Relaxed structures: amorphous Fe67Co18Nb8P7

A learned potential made each cell by melting and quenching, and DFT then relaxed it at 0 K.

A cell of the glass, with its volume free (Co17Fe65Nb8P7), relaxed in r2SCAN:
97
Lattice="10.608 0 0 0 10.608 0 0 0 10.608" pbc="T T T"
Fe 6.971 5.566 0.123
Nb 10.338 10.429 0.098
Fe 1.084 8.18 0.17
Fe 3.156 3.76 0.257
Fe 7.736 9.709 0.404
Fe 0.85 3.837 0.536
Fe 5.49 3.606 0.641
Fe 4.37 6.475 0.606
Fe 2.456 10.341 0.582
P 0.161 6.117 0.752
Fe 4.159 1.534 0.888
Nb 5.149 9.672 1.01
Fe 6.901 1.317 1.254
Co 7.726 3.643 1.257
Co 9.626 2.516 1.496
Fe 6.808 7.653 1.494
Co 2.172 5.648 1.667
Fe 1.244 1.635 1.764
Fe 8.824 5.831 1.82
Fe 2.983 8.359 1.818
Fe 9.394 8.42 1.908
P 4.018 4.659 2.178
Fe 0.966 9.797 2.345
Fe 9.393 0.38 2.548
Fe 0.878 7.318 2.736
Nb 6.281 5.311 2.796
Fe 3.226 0.284 2.869
Fe 5.088 2.735 2.892
Fe 0.38 4.384 2.895
Co 2.492 3.188 3.023
Fe 7.421 9.524 3.107
Fe 7.606 2.105 3.345
Fe 3.843 6.73 3.285
Fe 5.653 0.501 3.36
P 7.856 7.162 3.432
Fe 8.618 4.221 3.624
Fe 4.738 8.916 3.638
Co 10.236 2.374 3.859
Fe 9.837 6.38 4.089
Fe 2.172 8.792 4.221
Fe 10.223 9.172 4.21
Fe 1.731 5.72 4.427
Fe 1.343 0.766 4.452
Fe 3.951 4.633 4.598
Fe 5.991 7.192 4.666
Co 8.637 0.487 4.845
Fe 3.88 1.956 4.845
Co 6.227 3.875 4.852
Co 6.253 1.619 5.331
Fe 1.792 3.208 5.276
Fe 8.356 8.217 5.307
Co 3.694 10.296 5.3
Co 8.401 2.814 5.553
Fe 10.401 4.378 5.645
Fe 3.248 7.208 5.642
Fe 6.727 9.92 5.777
Nb 8.031 5.508 5.909
Fe 0.369 7.284 5.965
Co 10.415 1.71 6.158
P 4.993 8.537 6.197
Co 1.263 9.722 6.343
Fe 5.285 5.693 6.39
Co 9.501 9.803 6.614
Fe 4.22 3.435 6.701
Fe 2.253 5.274 6.834
Fe 5.122 0.966 7.219
Nb 2.415 1.361 7.154
Fe 6.58 3.418 7.191
Fe 6.725 7.552 7.325
Fe 7.827 1.097 7.394
P 8.943 7.477 7.396
Co 3.438 9.476 7.485
Co 8.974 3.334 7.803
Fe 1.879 7.691 7.84
Fe 0.682 3.458 7.888
Fe 10.313 5.714 7.889
Fe 4.275 7.204 8.063
Fe 10.371 0.784 8.219
Fe 7.655 5.539 8.412
Fe 5.737 9.474 8.381
Fe 10.487 8.673 8.48
P 2.815 3.684 8.551
Co 8.134 9.609 8.621
Fe 1.682 9.995 8.917
Nb 5.029 5.051 8.953
Fe 4.607 2.474 9.076
Fe 3.902 0.236 9.364
Fe 7.134 3.273 9.511
Nb 1.967 5.885 9.548
Fe 6.214 0.85 9.636
Fe 1.947 1.764 9.839
Fe 6.167 7.608 9.774
Co 8.443 1.361 9.911
P 10.343 2.411 9.859
Fe 3.474 8.4 9.893
Fe 9.391 4.627 10.013
Nb 8.912 7.395 10.091

A cell of the glass, with its volume free (Co19Fe69Nb8P7), relaxed in r2SCAN:
103
Lattice="10.803 0 0 0 10.803 0 0 0 10.803" pbc="T T T"
Co 9.726 0 0.12
Fe 10.648 6.137 0.159
Fe 7.829 6.117 0.374
Co 7.085 3.613 0.504
Fe 5.181 5.18 0.453
Fe 9.779 8.48 0.625
Fe 1.427 10.539 0.625
Fe 0.376 1.995 1.01
Nb 2.536 6.072 1.018
Fe 3.191 8.86 0.997
Fe 3.661 0.705 1.052
Fe 6.119 1.203 1.217
Fe 9.26 4.047 1.221
Fe 2.78 3.234 1.269
Fe 5.201 7.454 1.367
Co 8.638 1.569 1.586
Co 7.843 10.212 1.779
Fe 1.012 8.311 1.858
Fe 0.69 4.182 2.045
Fe 7.418 7.959 1.973
Fe 5.122 3.289 2.13
Co 9.509 6.551 2.158
Fe 5.128 9.745 2.442
Fe 10.618 10.684 2.369
Fe 7.014 5.46 2.541
P 4.621 5.689 2.629
Fe 7.485 3.099 2.886
Fe 1.016 6.271 3.06
Fe 2.494 10.199 3.065
Fe 9.506 8.706 3.168
Fe 1.736 1.911 3.284
Fe 4.073 1.441 3.432
Fe 2.958 4.433 3.378
Fe 3.302 7.724 3.351
Nb 10.058 2.369 3.576
Fe 9.311 4.824 3.604
Fe 6.378 0.892 3.662
Fe 8.728 0.26 3.948
Fe 5.761 7.437 3.921
Co 7.175 9.362 3.969
Co 0.84 8.521 4.202
Fe 5.445 3.229 4.404
Fe 8.123 7.09 4.416
Fe 0.87 4.227 4.5
Co 0.534 0.094 4.619
Co 4.731 10.033 4.775
Fe 4.681 5.477 4.943
Fe 10.482 6.536 4.902
Fe 7.215 4.927 4.953
Fe 7.658 2.368 5.138
Fe 2.283 6.279 5.261
Fe 2.791 0.675 5.37
Fe 2.613 8.999 5.457
Nb 3.123 3.355 5.768
Fe 9.516 3.936 5.799
Nb 9.541 9.114 5.826
P 6.29 8.725 5.909
Co 7.229 0.004 6.046
Co 4.352 7.678 5.96
Co 9.571 1.15 6.053
Fe 0.809 2.196 6.143
Fe 5.227 1.41 6.211
Fe 6.395 6.443 6.637
Fe 5.762 3.876 6.66
Fe 0.806 4.975 6.738
Fe 9.102 6.41 6.725
Fe 0.769 7.448 6.953
Nb 1.039 10.228 7.126
P 7.783 4.604 7.344
Fe 4.186 10.146 7.258
Fe 7.623 2.252 7.44
Fe 7.824 8.622 7.497
Nb 3.788 5.634 7.582
Co 2.732 1.285 7.677
Fe 2.889 8.15 7.89
Fe 10.061 3.114 7.966
Fe 5.467 8.152 8.185
Nb 9.034 0.078 8.296
Fe 4.328 2.967 8.251
Fe 1.817 3.505 8.267
Co 6.423 10.608 8.261
P 10.319 5.66 8.595
Fe 9.958 8.101 8.687
Fe 7.886 6.545 8.765
Fe 0.51 1.351 9.053
Fe 6.064 4.68 9.065
Fe 1.655 6.016 9.068
Co 4.562 0.831 9.264
P 0.296 9.907 9.492
Co 2.794 10.052 9.491
Fe 6.741 2.016 9.561
Fe 8.673 4.4 9.571
Co 3.324 4.48 9.903
Co 3.763 7.267 9.917
Fe 2.521 1.99 10.03
P 5.99 7.021 10.044
Fe 7.809 8.701 10.013
Fe 9.213 2.218 10.184
Fe 1.407 8.075 10.182
P 7.566 0.151 10.445
Co 0.688 3.887 10.375
Nb 5.353 9.564 10.557
Fe 4.779 2.808 10.666

A cell of the glass, with its volume free (Co17Fe65Nb8P7), relaxed in r2SCAN:
97
Lattice="10.6162 0 0 0 10.6162 0 0 0 10.6162" pbc="T T T"
Fe 1.919 4.416 0.045
Co 0.868 1.998 0.127
Nb 4.189 8.962 0.064
Co 5.965 5.296 0.335
Fe 9.373 7.867 0.275
P 4.641 0.825 0.445
Fe 3.232 2.539 0.395
Fe 6.901 1.013 0.61
Fe 9.004 10.198 0.596
Fe 5.582 3.053 0.734
Fe 3.245 6.571 0.799
Fe 7.83 3.668 1.16
Fe 10.225 4.109 1.244
Fe 1.096 8.283 1.33
P 8.921 1.655 1.498
Fe 7.944 6.232 1.493
Fe 2.518 0.172 1.646
Fe 7.193 8.813 1.592
Fe 3.827 4.491 1.755
Fe 5.444 7.115 1.877
Fe 0.098 0.412 2.22
Fe 1.669 2.928 2.175
Co 1.7 5.477 2.179
Co 5.353 10.248 2.191
Co 10.191 6.305 2.329
Fe 3.295 8.401 2.546
Nb 4.241 2.01 2.793
Fe 6.981 2.254 2.937
Fe 7.956 0.007 3.034
Nb 6.06 4.736 2.984
Nb 9.484 8.516 3.11
Fe 8.642 4.827 3.312
Fe 9.671 2.34 3.439
Co 3.702 6.264 3.479
Fe 1.419 9.508 3.597
Fe 7.299 7.179 3.709
Fe 1.349 7.051 3.914
Fe 5.417 8.716 3.89
Fe 1.658 1.478 4.036
Co 3.556 10.308 4.043
Fe 3.327 3.863 4.214
Nb 0.581 4.243 4.176
Fe 5.809 0.632 4.39
Fe 10.004 0.021 4.657
Co 8.003 1.538 5.033
Fe 5.845 3.171 5.034
Fe 9.831 6.241 5.132
Co 7.33 9.707 5.212
Fe 4.973 5.546 5.313
Fe 3.389 7.971 5.341
P 0.167 8.497 5.298
Co 3.873 1.704 5.361
Fe 8.554 3.72 5.425
Co 7.272 5.723 5.454
Fe 2.42 5.486 5.705
Fe 10.396 2.062 5.762
Fe 1.846 0.038 5.962
Fe 5.965 7.719 5.951
Fe 1.964 2.891 6.259
Fe 8.641 7.998 6.327
Fe 4.691 9.986 6.271
Fe 8.851 0.218 6.797
Fe 0.095 4.382 6.787
Fe 1.466 7.347 6.866
Nb 6.311 1.543 6.971
Fe 4.113 3.666 6.953
P 8.627 5.303 7.142
Fe 4.135 6.154 7.421
Fe 0.124 9.436 7.387
Co 3.404 1.09 7.492
Fe 6.441 4.3 7.46
Fe 6.944 9.381 7.586
Fe 8.744 2.81 7.677
Fe 6.89 6.738 7.908
Fe 1.945 5.116 8.12
Fe 4.715 8.395 8.061
Fe 2.523 9.401 8.106
Nb 0.394 1.29 8.152
Fe 10.079 6.672 8.183
Fe 2.347 2.867 8.741
Fe 5.203 0.025 8.847
Co 8.939 8.969 8.797
Fe 8.019 0.708 8.939
Co 4.768 2.371 9.031
Fe 0.045 3.954 9.171
Fe 2.595 7.102 9.219
P 0.628 8.207 9.349
Co 6.965 2.976 9.411
Fe 4.13 4.565 9.535
P 4.929 6.747 9.602
Fe 2.781 0.572 9.712
Nb 8.408 5.124 9.706
P 6.966 9.603 10.006
Co 9.206 2.37 10.079
Co 6.956 7.456 10.22
Fe 0.616 10.241 10.236
Fe 0.454 6.158 10.518

A cell of the glass, with its volume free (Co19Fe69Nb8P7), relaxed in r2SCAN:
103
Lattice="10.8166 0 0 0 10.8166 0 0 0 10.8166" pbc="T T T"
Fe 9.735 3.415 0.057
Co 7.127 7.699 0.162
Fe 5.417 6.045 0.391
Fe 6.852 1.963 0.517
Fe 2.797 2.847 0.474
Co 0.629 1.479 0.661
Co 3.643 7.597 0.76
Fe 1.662 9.455 0.778
P 6.564 4.134 1.115
Fe 5.425 9.14 1.056
Co 9.925 10.261 1.117
P 8.913 1.462 1.266
Fe 1.436 6.874 1.283
Fe 7.44 10.557 1.381
Fe 0.827 4.289 1.524
Fe 3.106 0.53 1.576
Fe 9.927 6.036 1.644
Co 4.751 2.704 1.906
P 5.412 0.553 1.99
Nb 3.482 4.982 2.074
Fe 7.437 6.104 2.194
Fe 8.588 3.955 2.287
Fe 7.924 8.407 2.375
Co 10.366 2.289 2.506
Co 0.838 0.066 2.71
Fe 5.344 7.305 2.671
Nb 10.432 8.48 2.757
Nb 2.095 2.462 2.969
P 3.067 7.242 3.034
Fe 3.721 9.505 2.956
Fe 5.913 4.697 3.241
Fe 9.052 0.096 3.32
Fe 0.96 6.228 3.689
Nb 6.613 2.06 3.813
Co 10.506 4.289 3.814
Nb 6.237 9.782 3.809
Fe 4.216 1.089 3.915
Fe 9.174 6.509 3.985
Fe 1.715 8.626 4.06
P 8.99 2.46 4.156
Fe 4.134 3.442 4.29
Fe 2.179 0.071 4.593
Fe 4.181 5.838 4.584
Fe 6.75 6.943 4.595
Fe 0.309 1.781 4.689
Fe 8.021 4.541 4.721
Fe 8.504 8.881 4.92
Fe 10.674 10.098 4.946
Fe 1.746 4.294 5.029
Co 4.319 8.151 4.987
Fe 10.697 7.769 5.482
Co 5.9 4.443 5.621
Fe 2.615 2.106 5.726
Fe 8.838 0.717 5.776
Co 4.196 10.424 5.757
P 6.415 0.402 5.869
Fe 9.757 3.269 6.087
Fe 10.582 5.497 6.079
Nb 2.391 6.746 6.276
Co 6.282 8.856 6.324
Fe 4.867 2.088 6.39
Fe 1.719 9.237 6.421
Co 7.202 2.493 6.613
Fe 3.619 4.414 6.571
Fe 8.442 6.952 6.574
Fe 0.55 0.698 6.768
Fe 5.487 6.589 6.788
Fe 0.991 3.106 7.215
Co 7.989 4.696 7.199
Fe 3.793 8.593 7.531
Fe 2.859 0.454 7.601
Nb 9.819 9.43 7.62
Fe 7.674 10.751 7.818
Fe 5.646 4.053 7.912
Fe 0.332 7.185 7.913
Fe 9.121 2.118 7.986
Fe 5.168 10.529 7.995
Fe 1.688 5.169 8.193
Co 7.285 8.384 8.325
Fe 9.988 4.548 8.455
Nb 3.303 2.876 8.615
Fe 6.234 1.767 8.724
Fe 4.117 5.814 8.716
Fe 1.551 9.559 8.725
Fe 0.35 1.491 8.939
Fe 6.768 6.007 8.886
Fe 9.061 6.951 9.196
Fe 7.649 3.548 9.421
Fe 5.228 7.941 9.398
Fe 2.296 7.391 9.584
Fe 8.685 0.862 9.925
Co 1.018 3.498 9.855
Fe 3.719 9.643 9.937
P 10.723 10.401 9.947
Fe 6.459 10.267 9.975
Fe 2.306 0.722 10.054
Fe 8.634 9.231 10.2
Fe 5.038 3.731 10.303
Fe 0.243 5.811 10.254
Co 0.007 8.174 10.356
Fe 4.669 1.149 10.499
Co 2.718 5.167 10.491
Co 8.313 5.396 10.751
